Relaxed point defects in ZnTeO4 (P2/c)

Each is one defect in a periodic cell, named by the atoms that it adds and removes. Nearby atoms may have rearranged, and its site needn't be the most stable one. Unless it was free, the lattice is the bulk crystal's, which may come from another functional.

Zn in place of one Te atom (O64Te15Zn17, charge -3, atomic moments summing to 0.9 μB), loosely relaxed in r2SCAN:
96
Lattice="9.7827 0 -5.0001 0 11.3211 0 -0.759 5.6606 10.0561" pbc="T T T"
Te 7.326 3.751 -3.745
O 8.491 10.621 -2.974
O 8.46 4.951 -2.928
O 8.264 2.224 -2.813
O 8.282 7.892 -2.812
O 6.183 3.401 -2.181
O 6.193 9.074 -2.177
O 5.987 0.692 -2.027
O 5.982 6.351 -2.036
Te 7.147 1.9 -1.237
Te 2.46 1.967 -1.174
Zn 4.703 4.7 -1.224
Te 7.148 7.545 -1.238
Te 2.45 7.555 -1.236
Zn 4.773 10.462 -1.209
O 3.649 6.382 -0.486
O 3.495 3.35 -0.422
O 8.312 6.35 -0.436
O 3.593 11.978 -0.448
O 8.306 12.014 -0.446
O 8.112 3.401 -0.292
O 3.41 9.069 -0.285
O 8.105 9.073 -0.295
O 1.269 2.248 0.259
O 6.028 2.225 0.338
O 1.305 7.921 0.315
O 6.014 7.892 0.337
O 1.118 5.076 0.382
O 5.834 4.95 0.457
O 1.097 10.614 0.471
O 5.808 10.62 0.499
Zn 0.023 0.988 1.228
Zn -0.022 6.407 1.22
Zn 2.252 3.802 1.259
Te 6.97 3.75 1.271
Zn 4.538 6.41 1.306
Te 2.257 9.417 1.263
Te 6.964 9.411 1.28
Zn 4.489 12.308 1.299
O 8.129 4.955 2.072
O 3.388 5.075 2.144
O 3.419 10.612 2.055
O 8.135 10.604 2.087
O 3.206 7.917 2.21
O 7.918 7.902 2.231
O 7.926 13.566 2.217
O 3.243 13.572 2.265
O 5.835 3.413 2.837
O 1.105 9.068 2.814
O 1.019 3.349 2.948
O 5.822 9.083 2.851
O 0.863 6.379 3.015
O 5.626 6.363 3.009
O 0.919 11.977 2.977
O 5.612 12.026 2.974
Zn -0.262 10.462 3.736
Te 2.052 13.288 3.701
Zn -0.19 4.697 3.751
Zn 4.336 4.747 3.765
Te 2.062 7.555 3.762
Te 6.768 7.567 3.8
Zn 4.38 10.51 3.793
Te 6.766 13.228 3.783
O 3.215 6.38 4.595
O 7.918 6.363 4.61
O 7.908 12.023 4.573
O 3.184 12.053 4.579
O 3.004 9.081 4.694
O 7.702 9.072 4.748
O 7.718 14.744 4.733
O 3.033 14.744 4.781
O 0.903 7.909 5.305
O 5.607 7.906 5.365
O 0.951 13.534 5.407
O 5.618 13.564 5.352
O 0.72 4.949 5.536
O 5.405 4.943 5.495
O 0.712 10.593 5.479
O 5.409 10.615 5.51
Zn -0.432 6.539 6.284
Zn 4.197 6.527 6.318
Te 1.873 9.387 6.282
Zn -0.442 12.187 6.263
Zn 4.187 12.203 6.299
Te 1.882 15.047 6.302
Te 6.576 15.072 6.303
O 3.037 10.61 7.045
O 3.044 16.256 7.101
O 2.802 7.872 7.175
O 2.851 13.57 7.278
O 0.723 9.082 7.801
O 0.751 14.744 7.89
O 0.569 6.391 8.004
O 0.539 12.042 7.984
Zn -0.581 10.413 8.817
Zn -0.629 16.173 8.792

Te in place of one O atom (O63Te17Zn16, charge +2), loosely relaxed in r2SCAN:
96
Lattice="9.7827 0 -5.0001 0 11.3211 0 -0.759 5.6606 10.0561" pbc="T T T"
Zn 9.482 1.967 -4.256
O 8.446 5.009 -2.939
O 8.208 2.384 -2.768
O 8.254 7.838 -2.773
O 8.42 10.48 -2.782
O 6.112 3.439 -2.14
O 6.18 9.017 -2.141
O 6.047 0.693 -1.991
O 5.959 6.299 -2.023
Te 7.12 1.963 -1.197
Zn 4.771 4.775 -1.237
Te 7.107 7.475 -1.203
Zn 4.819 10.441 -1.233
Zn 9.194 10.25 -0.781
O 3.608 6.339 -0.492
O 3.642 12.024 -0.463
O 8.457 12.135 -0.536
O 3.493 3.448 -0.355
O 8.301 6.319 -0.406
O 8.098 3.441 -0.276
O 3.468 9.046 -0.297
O 8.031 8.94 -0.185
O 1.482 2.312 0.256
O 1.377 7.833 0.308
O 6.04 2.235 0.383
O 1.132 4.957 0.389
O 5.952 7.867 0.363
O 5.831 4.957 0.493
O 5.778 10.605 0.508
O 1.115 10.474 0.606
Te 2.355 3.838 1.239
Zn 4.655 6.485 1.227
Te 6.988 3.788 1.313
Zn -0.073 6.471 1.257
Te 2.419 9.184 1.289
Te 6.884 9.388 1.343
Zn 4.599 12.276 1.277
O 8.145 10.583 1.992
O 3.466 5.049 2.056
O 8.137 4.991 2.113
O 3.274 10.636 2.089
O 3.332 2.368 2.17
Te 0.426 11.433 2.186
O 7.956 13.597 2.236
O 3.349 7.81 2.259
O 7.822 7.906 2.287
O 1.129 3.509 2.698
O 1.175 8.866 2.755
O 5.735 9.101 2.902
O 5.864 14.742 2.882
O 0.943 6.282 2.983
O 5.555 6.31 3.019
O 5.661 12.004 2.953
Zn 4.415 4.743 3.806
Zn -0.24 4.762 3.761
Te 2.085 7.473 3.81
Te 6.629 7.556 3.801
Zn 4.374 10.511 3.788
Te 6.797 13.207 3.78
Te 2.146 13.252 3.795
Zn 9.093 16.146 3.836
O 3.235 6.305 4.631
O 7.835 6.38 4.59
O 7.959 12.006 4.568
O 3.375 12.089 4.597
O 3.026 9.048 4.687
O 3.01 14.773 4.722
O 7.686 9.061 4.8
O 7.754 14.718 4.802
O 0.906 7.931 5.325
O 5.624 13.526 5.338
O 5.562 7.933 5.4
O 0.922 13.662 5.427
O 0.725 5.023 5.522
O 0.806 10.689 5.456
O 5.388 10.682 5.49
O 5.438 4.922 5.555
Te 1.914 9.424 6.249
Zn -0.466 6.55 6.321
Zn 4.273 6.508 6.331
Zn 4.195 12.222 6.345
Zn -0.438 12.346 6.275
Te 6.525 14.962 6.315
Te 1.861 15.127 6.319
Te 6.47 9.51 6.358
O 3.048 10.62 7.058
O 3.05 16.3 7.116
O 2.879 7.891 7.174
O 2.852 13.599 7.237
O 0.781 9.075 7.809
O 0.765 14.777 7.938
O 0.541 12.029 7.954
O 0.521 6.397 8.082
Te 1.789 7.589 8.744
Zn -0.617 10.487 8.719
Te 1.713 13.201 8.758

Te in place of one O atom (O63Te17Zn16, charge +4), loosely relaxed in r2SCAN:
96
Lattice="9.7827 0 -5.0001 0 11.3211 0 -0.759 5.6606 10.0561" pbc="T T T"
Zn 9.547 0.874 -3.812
Zn 9.631 6.504 -3.821
O 8.468 5.016 -3.006
O 8.5 10.584 -3.028
O 8.272 7.863 -2.876
O 8.378 2.314 -2.841
O 6.23 3.467 -2.256
O 6.276 9.134 -2.177
O 5.972 6.37 -2.071
O 6.186 0.722 -1.956
Te 7.222 2.123 -1.262
Te 7.164 7.52 -1.274
Zn 7.674 10.657 -1.258
Zn 4.845 4.807 -1.23
Zn 9.467 4.88 -1.217
Te 2.421 1.823 -1.101
Zn 4.681 10.403 -1.134
O 3.6 6.322 -0.483
O 8.487 12.251 -0.529
O 8.323 6.368 -0.43
O 3.398 3.395 -0.311
O 8.137 3.563 -0.307
O 8.153 9.018 -0.286
O 3.622 11.977 -0.296
O 3.444 9.02 -0.247
O 6.064 2.363 0.282
O 1.094 5.017 0.343
O 1.284 7.837 0.253
O 6.017 7.889 0.294
O 1.294 2.22 0.437
O 5.95 10.609 0.386
O 5.822 5.024 0.471
O 1.087 10.594 0.573
Te 2.282 3.914 1.21
Zn 4.639 6.585 1.23
Te 2.217 9.26 1.188
Zn 4.649 12.56 1.242
Te 6.99 3.858 1.285
Te 6.993 9.34 1.276
Zn 9.26 12.302 1.302
O 3.408 5.125 2.031
O 8.144 10.599 1.996
O 8.177 4.999 2.092
O 3.261 2.498 2.206
O 3.195 7.871 2.209
O 7.922 7.876 2.227
O 7.918 13.612 2.175
O 3.138 10.546 2.307
O 5.835 3.446 2.812
O 1.094 3.726 2.751
O 1.055 8.92 2.818
O 5.8 9.035 2.786
O 0.873 6.321 2.941
O 5.579 12.081 2.872
O 5.621 6.342 2.962
Zn 4.443 4.795 3.728
Zn 9.096 10.438 3.722
Zn 4.73 10.473 3.65
Te 6.776 13.239 3.717
Te 1.932 13.559 3.721
Te 2.055 7.424 3.767
Te 6.763 7.523 3.779
Te 1.623 10.757 3.824
O 7.914 6.313 4.546
O 7.877 11.985 4.489
O 3.329 6.434 4.613
O 2.851 9.272 4.627
O 3.095 11.894 4.559
O 7.727 9.064 4.662
O 7.75 14.699 4.691
O 3.019 14.79 4.741
O 5.599 13.544 5.269
O 1.013 7.84 5.407
O 5.641 7.913 5.354
O 5.429 4.934 5.472
O 0.807 5.078 5.516
O 5.41 10.627 5.452
O 0.872 13.741 5.463
O 0.798 10.513 5.601
Te 6.617 9.456 6.22
Te 6.585 15.014 6.21
Zn -0.441 6.535 6.331
Zn 4.221 12.143 6.264
Zn 4.351 6.454 6.368
Te 1.876 15.151 6.365
Te 1.926 9.244 6.494
O 3.066 10.537 7.122
O 2.865 13.575 7.221
O 3.106 16.294 7.153
O 2.883 7.8 7.365
O 0.706 8.967 7.928
O 0.542 11.985 7.922
O 0.787 14.762 7.954
O 0.572 6.282 8.095
Te 1.706 13.156 8.733
Zn -0.643 16.067 8.83

Te in place of one O atom (O63Te17Zn16, charge +6), loosely relaxed in r2SCAN:
96
Lattice="9.7827 0 -5.0001 0 11.3211 0 -0.759 5.6606 10.0561" pbc="T T T"
Zn 9.5 0.884 -3.82
Zn 9.604 6.506 -3.811
O 8.477 5.004 -2.996
O 8.538 10.573 -3.011
O 8.358 2.321 -2.862
O 8.27 7.864 -2.87
O 6.225 3.481 -2.258
O 6.278 9.138 -2.173
O 5.969 6.369 -2.039
O 6.201 0.729 -1.938
Te 7.236 2.14 -1.268
Te 7.171 7.524 -1.264
Zn 7.677 10.674 -1.261
Zn 4.837 4.794 -1.241
Zn 9.449 4.861 -1.214
Te 2.455 1.803 -1.141
Zn 4.719 10.358 -1.144
O 3.562 6.287 -0.472
O 8.507 12.265 -0.541
O 8.341 6.379 -0.426
O 3.409 3.357 -0.284
O 8.144 3.564 -0.292
O 3.425 9.002 -0.279
O 8.144 9.035 -0.283
O 3.622 11.946 -0.31
O 1.254 7.827 0.238
O 6.067 2.366 0.269
O 6.012 7.896 0.293
O 1.298 2.192 0.413
O 1.048 4.965 0.401
O 5.923 10.611 0.416
O 5.801 5.019 0.474
O 1.077 10.595 0.553
Te 2.2 9.256 1.145
Zn 4.847 12.347 1.135
Te 2.24 3.822 1.189
Zn 4.614 6.553 1.217
Te 6.972 3.857 1.29
Te 6.991 9.326 1.277
Zn 9.181 12.239 1.302
O 8.125 10.594 2.006
O 3.365 4.984 2.079
O 8.166 4.998 2.087
O 3.139 7.863 2.194
O 7.926 7.881 2.233
O 7.895 13.598 2.173
O 3.211 2.301 2.261
O 3.096 10.535 2.324
O 1.068 3.446 2.836
O 5.814 3.437 2.818
O 5.788 9.021 2.771
O 0.885 6.291 2.944
O 5.626 6.363 2.925
O 1.018 8.988 2.852
O 5.541 12.073 2.913
Zn 4.736 10.418 3.642
Zn 4.56 4.888 3.737
Zn 9.081 10.425 3.736
Te 1.545 10.755 3.728
Te 6.765 13.232 3.725
Te 2.045 7.416 3.779
Te 6.758 7.537 3.776
Zn 9.096 16.08 3.829
Te 2.264 13.716 3.884
O 7.899 6.317 4.534
O 7.871 11.98 4.496
O 3.011 12.06 4.508
O 3.356 6.478 4.611
O 2.828 9.385 4.599
O 7.711 9.078 4.659
O 7.74 14.696 4.693
O 3.197 14.967 4.868
O 5.62 7.94 5.337
O 5.586 13.557 5.281
O 1.009 13.711 5.317
O 1.026 7.866 5.402
O 5.389 10.65 5.447
O 5.476 4.988 5.508
O 0.815 5.063 5.508
O 0.768 10.538 5.503
Te 6.602 9.469 6.217
Te 6.597 15.026 6.22
Zn -0.466 6.547 6.334
Zn 4.299 12.17 6.292
Zn 4.377 6.505 6.386
Te 1.921 9.297 6.474
Te 1.883 15.224 6.45
O 3.044 10.616 7.09
O 2.855 13.614 7.226
O 3.098 16.374 7.206
O 2.905 7.854 7.343
O 0.72 8.989 7.917
O 0.53 11.962 7.887
O 0.728 14.726 7.916
O 0.58 6.274 8.066
Te 1.683 13.122 8.725

Te in place of one O atom (O63Te17Zn16, charge +5, atomic moments summing to 0.8 μB), loosely relaxed in r2SCAN:
96
Lattice="9.7827 0 -5.0001 0 11.3211 0 -0.759 5.6606 10.0561" pbc="T T T"
Zn 9.528 0.884 -3.823
Zn 9.616 6.504 -3.818
O 8.472 5.011 -2.999
O 8.519 10.582 -3.025
O 8.372 2.317 -2.85
O 8.271 7.869 -2.869
O 6.229 3.473 -2.255
O 6.276 9.14 -2.173
O 5.973 6.369 -2.05
O 6.197 0.725 -1.945
Te 7.231 2.133 -1.264
Te 7.167 7.525 -1.267
Zn 7.674 10.669 -1.268
Zn 4.839 4.797 -1.233
Zn 9.462 4.871 -1.215
Te 2.437 1.816 -1.119
Zn 4.697 10.371 -1.146
O 3.584 6.309 -0.479
O 8.498 12.256 -0.534
O 8.336 6.38 -0.427
O 3.403 3.38 -0.301
O 8.142 3.564 -0.298
O 3.433 9.013 -0.262
O 8.14 9.037 -0.282
O 3.62 11.957 -0.312
O 1.267 7.834 0.244
O 6.066 2.365 0.275
O 6.01 7.9 0.294
O 1.3 2.209 0.429
O 1.075 4.992 0.371
O 5.915 10.618 0.417
O 5.816 5.024 0.472
O 1.083 10.595 0.563
Te 2.266 3.871 1.204
Zn 4.628 6.57 1.224
Te 2.206 9.258 1.166
Zn 4.772 12.415 1.173
Te 6.981 3.858 1.289
Te 6.985 9.339 1.28
Zn 9.222 12.272 1.302
O 3.392 5.068 2.046
O 8.131 10.602 2.002
O 8.173 4.997 2.09
O 3.252 2.417 2.228
O 3.165 7.871 2.202
O 7.918 7.881 2.23
O 7.904 13.603 2.173
O 3.113 10.542 2.322
O 5.825 3.443 2.817
O 1.08 3.607 2.788
O 1.036 8.963 2.842
O 5.79 9.03 2.783
O 0.88 6.311 2.938
O 5.618 6.351 2.948
O 5.555 12.076 2.903
Zn 4.492 4.836 3.733
Zn 4.731 10.441 3.659
Zn 9.089 10.431 3.731
Te 6.769 13.236 3.723
Te 2.05 7.42 3.775
Te 6.758 7.528 3.778
Te 1.587 10.757 3.774
Te 2.089 13.599 3.794
O 7.905 6.313 4.538
O 3.064 11.968 4.549
O 7.874 11.984 4.494
O 3.34 6.454 4.614
O 2.842 9.327 4.612
O 7.72 9.07 4.662
O 7.746 14.698 4.691
O 3.097 14.852 4.787
O 5.63 7.926 5.349
O 5.595 13.55 5.28
O 1.018 7.855 5.403
O 0.932 13.724 5.399
O 5.446 4.957 5.489
O 0.812 5.073 5.51
O 0.785 10.525 5.546
O 5.402 10.64 5.457
Te 6.612 9.462 6.221
Te 6.591 15.021 6.213
Zn -0.454 6.541 6.335
Zn 4.262 12.163 6.285
Zn 4.362 6.475 6.379
Te 1.883 15.179 6.391
Te 1.926 9.269 6.484
O 3.055 10.575 7.106
O 2.864 13.59 7.222
O 3.103 16.325 7.17
O 2.894 7.825 7.353
O 0.712 8.979 7.919
O 0.536 11.972 7.904
O 0.763 14.743 7.928
O 0.573 6.283 8.082
Te 1.696 13.139 8.725
Zn -0.658 16.072 8.825

Te in place of one Zn atom (O64Te17Zn15, charge +4), loosely relaxed in r2SCAN:
96
Lattice="9.7827 0 -5.0001 0 11.3211 0 -0.759 5.6606 10.0561" pbc="T T T"
O 8.529 4.93 -2.966
O 8.599 10.685 -2.981
O 8.445 2.121 -2.914
O 8.323 7.971 -2.803
O 6.323 3.346 -2.233
O 6.233 9.115 -2.19
O 5.997 6.37 -2.055
O 6.039 0.673 -2.05
Te 2.451 7.566 -1.253
Te 7.158 1.855 -1.192
Zn 4.794 4.811 -1.244
Zn 9.475 4.805 -1.197
Te 7.142 7.563 -1.235
Zn 4.794 10.44 -1.244
O 8.37 11.99 -0.464
O 3.591 6.372 -0.428
O 8.3 6.361 -0.45
O 3.552 11.996 -0.435
O 3.273 3.35 -0.255
O 8.112 3.375 -0.296
O 3.362 9.116 -0.292
O 8.104 9.061 -0.283
O 5.988 2.233 0.31
O 5.999 7.929 0.324
O 1.271 7.975 0.316
O 1.148 2.121 0.427
O 1.067 4.93 0.477
O 5.767 4.935 0.457
O 5.798 10.648 0.458
O 0.997 10.685 0.494
Te -0.094 0.816 1.258
Te 2.259 3.825 1.329
Te 6.939 3.75 1.267
Zn 4.646 6.545 1.266
Zn 9.289 6.548 1.275
Zn -0.092 6.563 1.254
Te 2.285 9.365 1.308
Te 6.948 9.449 1.261
Zn 4.612 12.206 1.256
O 3.351 10.663 2.049
O 3.439 5.001 2.086
O 8.076 4.981 2.051
O 8.119 10.633 2.055
O 3.182 2.263 2.205
O 3.221 7.897 2.231
O 7.897 7.918 2.246
O 7.911 13.569 2.21
O 5.809 3.401 2.838
O 1.112 9.08 2.84
O 5.777 9.104 2.823
O 1.099 3.417 2.867
O 0.897 12.016 2.902
O 5.664 6.344 3.017
O 0.913 6.355 2.978
O 5.581 12.009 2.983
Zn 9.119 15.95 3.677
Zn 4.458 4.797 3.802
Te 2.073 7.535 3.806
Te 6.72 7.647 3.756
Zn 4.376 10.455 3.769
Te 6.761 13.195 3.761
Te 2.117 13.309 3.812
Zn -0.288 10.289 3.895
O 3.251 6.349 4.589
O 3.171 12.006 4.555
O 7.92 12.015 4.593
O 7.937 6.357 4.669
O 3.028 9.061 4.733
O 7.739 9.076 4.704
O 7.724 14.739 4.732
O 3.06 14.765 4.747
O 0.938 13.58 5.322
O 5.613 13.557 5.338
O 0.922 7.91 5.357
O 5.654 7.922 5.361
O 0.72 4.971 5.51
O 5.487 4.999 5.521
O 0.762 10.642 5.516
O 5.402 10.658 5.482
Te 6.579 9.483 6.242
Zn 4.226 6.545 6.314
Te 1.897 9.41 6.303
Zn -0.451 12.212 6.291
Zn 4.193 12.203 6.302
Te 6.55 15.022 6.265
Te 1.888 15.111 6.31
O 3.07 10.596 7.109
O 3.04 16.309 7.109
O 2.835 13.589 7.244
O 2.845 7.893 7.258
O 0.724 9.037 7.867
O 0.733 14.726 7.856
O 0.464 6.33 8.033
O 0.533 12.024 8.02
Te 1.674 7.516 8.762
Zn -0.642 10.468 8.766

Te in place of one Zn atom (O64Te17Zn15, charge +2), loosely relaxed in r2SCAN:
96
Lattice="9.7827 0 -5.0001 0 11.3211 0 -0.759 5.6606 10.0561" pbc="T T T"
O 8.498 4.944 -2.952
O 8.558 10.617 -2.96
O 8.303 7.928 -2.795
O 8.236 2.253 -2.748
O 6.165 3.422 -2.169
O 6.22 9.095 -2.178
O 5.991 0.691 -2.022
O 5.993 6.369 -2.034
Te 7.096 1.908 -1.18
Zn 4.794 4.796 -1.246
Zn 9.484 4.779 -1.218
Te 7.145 7.558 -1.22
Zn 4.795 10.444 -1.244
Zn 9.467 10.338 -1.114
O 3.599 6.37 -0.453
O 3.602 12.013 -0.463
O 8.314 12.03 -0.455
O 8.312 6.366 -0.435
O 3.432 3.421 -0.317
O 8.071 3.412 -0.268
O 3.376 9.095 -0.306
O 8.1 9.068 -0.275
O 1.359 2.252 0.264
O 1.289 7.931 0.308
O 6 7.924 0.335
O 5.969 2.249 0.367
O 1.102 4.945 0.463
O 5.788 4.973 0.485
O 1.04 10.618 0.47
O 5.798 10.631 0.477
Te 2.298 3.775 1.247
Te -0.091 0.817 1.257
Te 6.937 3.775 1.293
Zn -0.093 6.519 1.256
Zn 4.619 6.538 1.258
Te 2.281 9.358 1.285
Te 6.951 9.436 1.283
Zn 4.603 12.195 1.265
Zn 9.304 12.219 1.278
O 3.373 10.632 2.043
O 3.427 4.972 2.071
O 8.098 4.991 2.059
O 8.123 10.626 2.074
O 3.214 7.887 2.221
O 7.891 7.922 2.245
O 3.218 13.559 2.196
O 7.916 13.585 2.226
O 1.107 3.357 2.791
O 1.105 9.06 2.82
O 5.794 9.103 2.853
O 5.817 14.739 2.868
O 0.909 6.345 2.981
O 5.591 6.371 2.998
O 0.964 11.947 3.045
O 5.605 12.009 2.985
Zn 4.44 4.801 3.794
Te 2.06 7.541 3.796
Te 6.718 7.601 3.776
Zn 4.395 10.459 3.776
Te 6.773 13.2 3.773
Te 2.118 13.264 3.794
O 7.873 6.284 4.522
O 3.227 6.351 4.587
O 3.247 12.036 4.572
O 7.924 12.005 4.589
O 3.018 9.079 4.704
O 7.731 14.72 4.749
O 3.043 14.766 4.719
O 7.733 9.014 4.779
O 0.917 7.925 5.341
O 5.62 13.548 5.348
O 0.944 13.583 5.324
O 5.618 7.896 5.374
O 0.713 4.965 5.495
O 5.464 4.972 5.527
O 0.735 10.649 5.509
O 5.416 10.63 5.496
Zn 4.233 6.536 6.307
Zn -0.469 6.558 6.29
Te 1.896 9.437 6.276
Te 6.542 9.434 6.324
Zn 4.22 12.2 6.311
Te 6.555 15.019 6.285
Te 1.884 15.098 6.287
O 3.045 10.638 7.079
O 3.039 16.294 7.09
O 2.864 7.912 7.201
O 2.834 13.586 7.234
O 0.766 9.075 7.84
O 0.736 14.732 7.848
O 0.52 6.37 8.026
O 0.519 12.03 8.005
Te 1.738 7.569 8.75
Zn -0.641 15.996 8.684
Zn -0.65 10.439 8.79
Te 1.688 13.22 8.79

Te in place of one Zn atom (O64Te17Zn15, charge +3, atomic moments summing to 0.9 μB), loosely relaxed in r2SCAN:
96
Lattice="9.7827 0 -5.0001 0 11.3211 0 -0.759 5.6606 10.0561" pbc="T T T"
O 8.511 4.94 -2.958
O 8.574 10.643 -2.968
O 8.322 2.198 -2.827
O 8.31 7.943 -2.802
O 6.237 3.388 -2.198
O 6.223 9.098 -2.185
O 6.015 0.683 -2.038
O 5.993 6.365 -2.044
Te 7.132 1.883 -1.193
Zn 4.795 4.801 -1.244
Zn 9.484 4.791 -1.209
Te 7.143 7.555 -1.228
Zn 4.795 10.441 -1.245
Zn 9.482 10.308 -1.112
O 8.345 12.01 -0.464
O 3.598 6.365 -0.44
O 8.306 6.361 -0.441
O 3.577 12.006 -0.447
O 3.36 3.39 -0.288
O 8.095 3.396 -0.286
O 3.373 9.099 -0.298
O 8.101 9.062 -0.283
O 1.271 2.199 0.34
O 5.984 2.24 0.336
O 1.282 7.946 0.314
O 6 7.926 0.329
O 1.086 4.941 0.469
O 5.78 4.953 0.47
O 1.023 10.644 0.479
O 5.798 10.64 0.464
Te -0.094 0.813 1.257
Te 2.279 3.8 1.284
Te 6.942 3.762 1.277
Zn -0.094 6.539 1.255
Zn 4.633 6.541 1.263
Zn 9.299 6.552 1.287
Te 2.284 9.359 1.295
Te 6.951 9.444 1.268
Zn 4.61 12.202 1.258
O 3.362 10.646 2.046
O 3.434 4.986 2.079
O 8.086 4.986 2.06
O 8.121 10.63 2.06
O 3.203 2.254 2.204
O 3.218 7.891 2.229
O 7.891 7.922 2.245
O 7.917 13.577 2.217
O 1.105 3.39 2.829
O 1.108 9.07 2.831
O 5.784 9.108 2.834
O 5.815 3.409 2.85
O 0.91 6.35 2.981
O 5.628 6.36 3.007
O 0.932 11.989 2.976
O 5.593 12.009 2.981
Zn 4.45 4.801 3.798
Te 2.065 7.537 3.804
Te 6.714 7.633 3.766
Zn 4.385 10.459 3.773
Te 6.767 13.197 3.764
Te 2.121 13.294 3.806
O 7.901 6.327 4.596
O 3.239 6.35 4.59
O 3.207 12.021 4.564
O 7.922 12.01 4.588
O 7.734 9.049 4.741
O 3.02 9.068 4.721
O 7.727 14.729 4.74
O 3.054 14.769 4.736
O 0.942 13.583 5.324
O 5.615 13.551 5.34
O 0.917 7.918 5.351
O 5.631 7.914 5.365
O 0.715 4.969 5.506
O 5.474 4.984 5.523
O 0.751 10.647 5.508
O 5.408 10.645 5.488
Zn 4.227 6.542 6.313
Te 1.894 9.422 6.293
Te 6.559 9.458 6.286
Zn -0.463 12.215 6.28
Zn 4.205 12.2 6.306
Te 6.551 15.018 6.275
Te 1.885 15.105 6.301
O 3.057 10.615 7.096
O 3.039 16.301 7.103
O 2.85 7.901 7.232
O 2.834 13.587 7.24
O 0.742 9.059 7.857
O 0.737 14.726 7.855
O 0.488 6.351 8.035
O 0.527 12.025 8.011
Zn -0.65 15.965 8.683
Te 1.703 7.545 8.762
Zn -0.649 10.455 8.777
Te 1.691 13.217 8.799
